Relaxed structures: P63/mmc Hf2S(0001) on P63/mmc BN(0001)

4 cells of Hf2S(0001) on 7 of BN(0001), with [2-1-10] along [5-4-10]; the film is strained by −1.7% and −1.7% in the plane and +1.0% along its normal. The learned potential PET-MAD placed the film on the substrate, for up to three pairs of terminations. DFT then relaxed up to 6 Å on each side of the interface, with the rest of the substrate held and the rest of the film rigid, and the same atoms of each slab alone.

The interface (42 B, 16 Hf, 42 N and 8 S atoms), relaxed in r2SCAN+rVV10:
108
Lattice="-1.2511 6.5011 0 -5.0046 -4.3341 0 0 0 43.2" pbc="T T F"
B -4.988 -2.889 6.759
N -4.988 -1.444 6.759
N -2.486 -1.444 6.759
B -3.737 -0.722 6.759
B -1.234 -0.722 6.759
N -3.737 0.723 6.759
N -1.235 0.723 6.759
B -4.988 1.445 6.759
B -2.486 1.445 6.759
N -4.988 2.89 6.759
N -2.486 2.89 6.759
B -3.737 3.612 6.759
B -1.234 3.612 6.759
N -1.235 5.057 6.759
N -5.014 -2.898 10.082
B -5.014 -1.454 10.082
B -2.512 -1.454 10.082
N -3.763 -0.732 10.082
N -1.261 -0.731 10.082
B -3.763 0.713 10.082
B -1.261 0.713 10.082
N -5.014 1.436 10.082
N -2.512 1.436 10.082
B -5.014 2.88 10.082
B -2.512 2.88 10.082
N -3.763 3.603 10.082
N -1.261 3.603 10.082
B -1.261 5.047 10.082
B -5.005 -2.889 13.451
N -5.005 -1.445 13.451
N -2.502 -1.445 13.451
B -3.753 -0.722 13.451
B -1.251 -0.722 13.451
N -3.753 0.722 13.451
N -1.251 0.722 13.451
B -5.005 1.445 13.451
B -2.502 1.445 13.451
N -5.005 2.889 13.451
N -2.502 2.889 13.451
B -3.753 3.612 13.451
B -1.251 3.612 13.451
N -1.251 5.056 13.451
N -5.005 -2.889 16.686
B -5.005 -1.445 16.686
B -2.502 -1.445 16.686
N -3.753 -0.722 16.686
N -1.251 -0.722 16.686
B -3.753 0.722 16.686
B -1.251 0.722 16.686
N -5.005 1.445 16.686
N -2.502 1.445 16.686
B -5.005 2.889 16.686
B -2.502 2.889 16.686
N -3.753 3.612 16.686
N -1.251 3.612 16.686
B -1.251 5.056 16.686
B -5.01 -2.881 19.996
N -5.01 -1.437 19.996
N -2.508 -1.437 19.996
B -3.759 -0.714 19.996
B -1.257 -0.714 19.996
N -3.759 0.73 19.996
N -1.257 0.731 19.996
B -5.01 1.453 19.996
B -2.508 1.453 19.996
N -5.01 2.898 19.996
N -2.508 2.898 19.996
B -3.759 3.62 19.996
B -1.257 3.62 19.997
N -1.257 5.065 19.996
N -5.026 -2.879 23.275
B -5.027 -1.435 23.272
B -2.524 -1.435 23.289
N -3.776 -0.712 23.277
N -1.273 -0.713 23.291
B -3.776 0.732 23.288
B -1.273 0.732 23.285
N -5.027 1.454 23.295
N -2.524 1.454 23.287
B -5.027 2.899 23.291
B -2.524 2.898 23.284
N -3.775 3.621 23.295
N -1.274 3.62 23.266
B -1.274 5.065 23.285
S -3.049 -1.368 26.569
S -0.551 0.8 26.568
S -3.677 1.887 26.565
S -1.173 4.056 26.569
Hf -3.678 -3.177 28.124
Hf -1.175 -1.009 28.129
Hf -4.301 0.076 28.123
Hf -1.801 2.243 28.122
Hf -4.929 -1.733 30.615
Hf -2.426 0.434 30.616
Hf -5.554 1.516 30.616
Hf -3.052 3.683 30.616
S -3.052 -1.374 32.392
S -0.55 0.793 32.392
S -3.678 1.877 32.392
S -1.176 4.044 32.392
Hf -4.928 -1.734 34.169
Hf -2.425 0.433 34.169
Hf -5.553 1.517 34.169
Hf -3.051 3.684 34.169
Hf -3.676 -3.182 36.499
Hf -1.174 -1.015 36.499
Hf -4.302 0.069 36.499
Hf -1.799 2.236 36.499

The strained slab of P63/mmc Hf2S(0001) alone (16 Hf and 8 S atoms), relaxed in r2SCAN+rVV10:
24
Lattice="-1.2511 6.5011 0 -5.0046 -4.3341 0 0 0 23.04" pbc="T T F"
S -3.052 -1.367 6.536
S -0.55 0.8 6.537
S -3.677 1.883 6.536
S -1.175 4.05 6.537
Hf -3.678 -3.177 8.093
Hf -1.176 -1.01 8.093
Hf -4.304 0.074 8.093
Hf -1.801 2.241 8.094
Hf -4.929 -1.733 10.586
Hf -2.427 0.434 10.586
Hf -5.555 1.517 10.586
Hf -3.053 3.684 10.586
S -3.053 -1.374 12.362
S -0.551 0.793 12.362
S -3.679 1.877 12.362
S -1.177 4.044 12.362
Hf -4.929 -1.734 14.139
Hf -2.426 0.433 14.139
Hf -5.554 1.517 14.139
Hf -3.052 3.684 14.139
Hf -3.677 -3.182 16.469
Hf -1.175 -1.015 16.469
Hf -4.303 0.069 16.469
Hf -1.8 2.236 16.469

The strained slab of P63/mmc Hf2S(0001) alone (16 Hf and 8 S atoms), relaxed in r2SCAN+rVV10:
24
Lattice="-1.2511 6.5011 0 -5.0046 -4.3341 0 0 0 23.04" pbc="T T F"
Hf -4.386 -1.801 6.568
Hf -1.883 0.366 6.568
Hf -5.011 1.449 6.568
Hf -2.509 3.616 6.568
Hf -3.759 0.009 8.908
Hf -1.256 2.176 8.908
Hf -4.384 3.259 8.908
Hf -1.882 5.426 8.908
S -5.01 -3.603 10.696
S -2.507 -1.436 10.696
S -5.635 -0.352 10.696
S -3.133 1.815 10.696
Hf -3.759 0.008 12.48
Hf -1.257 2.175 12.48
Hf -4.385 3.258 12.48
Hf -1.882 5.425 12.48
Hf -4.389 -1.801 14.9
Hf -1.887 0.366 14.9
Hf -5.015 1.45 14.9
Hf -2.513 3.617 14.9
S -5.018 -3.61 16.465
S -2.516 -1.443 16.465
S -5.644 -0.36 16.465
S -3.141 1.807 16.465
